Relaxed surfaces of Ti3S4 (P63/m)

Miller indices refer to the conventional cell with roughly a = 9.5 Å, c = 3.4 Å. A slab's termination, or an adsorbate's site, needn't be the most stable one. Unless it was free, the lattice is the bulk crystal's, which may come from another functional.

A (10-10) slab (16 S and 12 Ti atoms), relaxed in r2SCAN with the first 14 atoms held:
28
Lattice="3.412 0 0 0 9.476 0 0 0 29.6732" pbc="T T F"
S 2.559 1.803 6.117
S 0.853 4.744 6.106
S 0.853 8.118 6.499
Ti 2.559 6.393 6.626
Ti 0.853 0.927 7.521
Ti 2.559 3.689 7.626
S 2.559 5.87 8.904
Ti 0.853 7.626 8.902
S 0.853 2.783 9.109
S 2.559 9.418 9.051
Ti 0.853 0.759 10.673
S 0.853 7.898 11.37
S 2.559 1.578 12.169
Ti 2.559 8.717 12.867
S 2.559 6.662 14.316
S 0.853 9.474 14.505
Ti 2.559 1.797 14.663
S 0.853 3.504 14.708
Ti 0.853 5.773 15.771
Ti 2.559 8.434 15.99
S 2.559 1.232 17.037
Ti 0.853 2.937 17.078
S 2.559 4.736 17.259
S 0.853 7.557 17.447
Ti 0.853 5.513 18.916
S 0.853 3.109 19.611
S 2.559 6.425 20.466
Ti 2.559 4.218 20.801

A (10-10) slab with Cl added as an adsorbate (1 Cl, 32 S and 24 Ti atoms), relaxed in r2SCAN with the first 28 atoms held:
57
Lattice="6.824 0 0 0 9.476 0 0 0 29.6732" pbc="T T F"
S 2.559 1.803 6.117
S 5.971 1.803 6.117
S 0.853 4.744 6.106
S 4.265 4.744 6.106
S 0.853 8.118 6.499
S 4.265 8.118 6.499
Ti 2.559 6.393 6.626
Ti 5.971 6.393 6.626
Ti 0.853 0.927 7.521
Ti 4.265 0.927 7.521
Ti 2.559 3.689 7.626
Ti 5.971 3.689 7.626
S 2.559 5.87 8.904
S 5.971 5.87 8.904
Ti 0.853 7.626 8.902
Ti 4.265 7.626 8.902
S 0.853 2.783 9.109
S 4.265 2.783 9.109
S 2.559 9.418 9.051
S 5.971 9.418 9.051
Ti 0.853 0.759 10.673
Ti 4.265 0.759 10.673
S 0.853 7.898 11.37
S 4.265 7.898 11.37
S 2.559 1.578 12.169
S 5.971 1.578 12.169
Ti 2.559 8.717 12.867
Ti 5.971 8.717 12.867
S 2.561 6.661 14.311
S 5.969 6.661 14.311
S 0.853 9.473 14.508
S 4.265 9.471 14.507
Ti 2.56 1.795 14.669
Ti 5.97 1.795 14.669
S 0.853 3.505 14.684
S 4.265 3.504 14.73
Ti 0.853 5.768 15.752
Ti 4.265 5.784 15.767
Ti 2.565 8.435 15.99
Ti 5.965 8.435 15.99
S 2.568 1.229 17.046
S 5.962 1.229 17.046
Ti 0.853 2.928 17.042
Ti 4.265 2.939 17.092
S 2.568 4.731 17.255
S 5.962 4.731 17.255
S 0.853 7.539 17.435
S 4.265 7.55 17.457
Ti 0.853 5.475 18.922
Ti 4.265 5.534 18.918
S 0.853 3.104 19.507
S 4.265 3.242 19.84
S 2.565 6.344 20.442
S 5.965 6.344 20.442
Ti 2.311 4.134 20.958
Ti 6.219 4.134 20.958
Cl 0.853 4.07 22.88

A (10-10) slab with Cl added as an adsorbate (1 Cl, 32 S and 24 Ti atoms), relaxed in r2SCAN with the first 28 atoms held:
57
Lattice="6.824 0 0 0 9.476 0 0 0 29.6732" pbc="T T F"
S 2.559 1.803 6.117
S 5.971 1.803 6.117
S 0.853 4.744 6.106
S 4.265 4.744 6.106
S 0.853 8.118 6.499
S 4.265 8.118 6.499
Ti 2.559 6.393 6.626
Ti 5.971 6.393 6.626
Ti 0.853 0.927 7.521
Ti 4.265 0.927 7.521
Ti 2.559 3.689 7.626
Ti 5.971 3.689 7.626
S 2.559 5.87 8.904
S 5.971 5.87 8.904
Ti 0.853 7.626 8.902
Ti 4.265 7.626 8.902
S 0.853 2.783 9.109
S 4.265 2.783 9.109
S 2.559 9.418 9.051
S 5.971 9.418 9.051
Ti 0.853 0.759 10.673
Ti 4.265 0.759 10.673
S 0.853 7.898 11.37
S 4.265 7.898 11.37
S 2.559 1.578 12.169
S 5.971 1.578 12.169
Ti 2.559 8.717 12.867
Ti 5.971 8.717 12.867
S 2.559 6.665 14.318
S 5.971 6.66 14.31
S 0.855 9.471 14.508
S 4.263 9.471 14.508
Ti 2.559 1.793 14.672
Ti 5.971 1.792 14.663
S 0.854 3.502 14.71
S 4.264 3.502 14.71
Ti 0.857 5.775 15.761
Ti 4.261 5.775 15.761
Ti 2.559 8.43 16.006
Ti 5.971 8.436 15.984
S 5.971 1.236 17.043
S 2.559 1.227 17.054
Ti 0.861 2.934 17.073
Ti 4.257 2.934 17.073
S 5.971 4.73 17.233
S 2.559 4.737 17.268
S 0.837 7.545 17.448
S 4.281 7.545 17.448
Ti 0.747 5.498 18.916
Ti 4.371 5.498 18.916
S 0.857 3.136 19.638
S 4.261 3.136 19.638
S 2.559 6.273 20.396
S 5.971 6.425 20.488
Ti 5.971 4.197 20.861
Ti 2.559 4.089 20.962
Cl 2.559 3.703 23.164

A (10-10) slab with OH added as an adsorbate (1 H, 1 O, 32 S and 24 Ti atoms), relaxed in r2SCAN with the first 28 atoms held:
58
Lattice="6.824 0 0 0 9.476 0 0 0 29.6732" pbc="T T F"
S 2.559 1.803 6.117
S 5.971 1.803 6.117
S 0.853 4.744 6.106
S 4.265 4.744 6.106
S 0.853 8.118 6.499
S 4.265 8.118 6.499
Ti 2.559 6.393 6.626
Ti 5.971 6.393 6.626
Ti 0.853 0.927 7.521
Ti 4.265 0.927 7.521
Ti 2.559 3.689 7.626
Ti 5.971 3.689 7.626
S 2.559 5.87 8.904
S 5.971 5.87 8.904
Ti 0.853 7.626 8.902
Ti 4.265 7.626 8.902
S 0.853 2.783 9.109
S 4.265 2.783 9.109
S 2.559 9.418 9.051
S 5.971 9.418 9.051
Ti 0.853 0.759 10.673
Ti 4.265 0.759 10.673
S 0.853 7.898 11.37
S 4.265 7.898 11.37
S 2.559 1.578 12.169
S 5.971 1.578 12.169
Ti 2.559 8.717 12.867
Ti 5.971 8.717 12.867
S 2.562 6.662 14.315
S 5.969 6.662 14.315
S 0.854 0 14.507
S 4.265 9.474 14.505
Ti 2.563 1.798 14.667
Ti 5.968 1.798 14.666
S 0.853 3.507 14.675
S 4.266 3.51 14.729
Ti 0.854 5.761 15.758
Ti 4.265 5.789 15.775
Ti 2.566 8.437 15.991
Ti 5.965 8.438 15.989
S 2.571 1.233 17.043
S 5.96 1.233 17.042
Ti 0.853 2.93 17.033
Ti 4.266 2.947 17.089
S 2.571 4.734 17.263
S 5.96 4.733 17.262
S 0.852 7.539 17.432
S 4.266 7.562 17.461
Ti 0.848 5.463 18.944
Ti 4.273 5.553 18.909
S 0.85 3.068 19.497
S 4.265 3.266 19.851
S 2.567 6.381 20.449
S 5.963 6.383 20.459
Ti 2.288 4.173 20.924
Ti 6.24 4.172 20.929
O 0.856 4.139 22.367
H 0.86 4.745 23.111

A (10-10) slab (32 S and 24 Ti atoms), relaxed in r2SCAN with the first 28 atoms held:
56
Lattice="6.824 0 0 0 9.476 0 0 0 29.6732" pbc="T T F"
S 2.559 1.803 6.117
S 5.971 1.803 6.117
S 0.853 4.744 6.106
S 4.265 4.744 6.106
S 0.853 8.118 6.499
S 4.265 8.118 6.499
Ti 2.559 6.393 6.626
Ti 5.971 6.393 6.626
Ti 0.853 0.927 7.521
Ti 4.265 0.927 7.521
Ti 2.559 3.689 7.626
Ti 5.971 3.689 7.626
S 2.559 5.87 8.904
S 5.971 5.87 8.904
Ti 0.853 7.626 8.902
Ti 4.265 7.626 8.902
S 0.853 2.783 9.109
S 4.265 2.783 9.109
S 2.559 9.418 9.051
S 5.971 9.418 9.051
Ti 0.853 0.759 10.673
Ti 4.265 0.759 10.673
S 0.853 7.898 11.37
S 4.265 7.898 11.37
S 2.559 1.578 12.169
S 5.971 1.578 12.169
Ti 2.559 8.717 12.867
Ti 5.971 8.717 12.867
S 2.56 6.661 14.319
S 5.969 6.661 14.319
S 0.853 0 14.507
S 4.265 -0.001 14.504
Ti 2.561 1.8 14.667
Ti 5.969 1.8 14.667
S 0.853 3.506 14.69
S 4.265 3.506 14.726
Ti 0.853 5.764 15.769
Ti 4.264 5.783 15.772
Ti 2.566 8.436 15.992
Ti 5.963 8.436 15.992
S 2.566 1.232 17.042
S 5.963 1.232 17.042
Ti 0.852 2.929 17.057
Ti 4.265 2.944 17.099
S 2.566 4.737 17.266
S 5.963 4.737 17.266
S 0.853 7.551 17.435
S 4.264 7.56 17.457
Ti 0.852 5.481 18.949
Ti 4.264 5.54 18.912
S 0.852 3.055 19.531
S 4.263 3.173 19.72
S 2.573 6.411 20.468
S 5.954 6.411 20.467
Ti 2.385 4.199 20.829
Ti 6.142 4.199 20.828
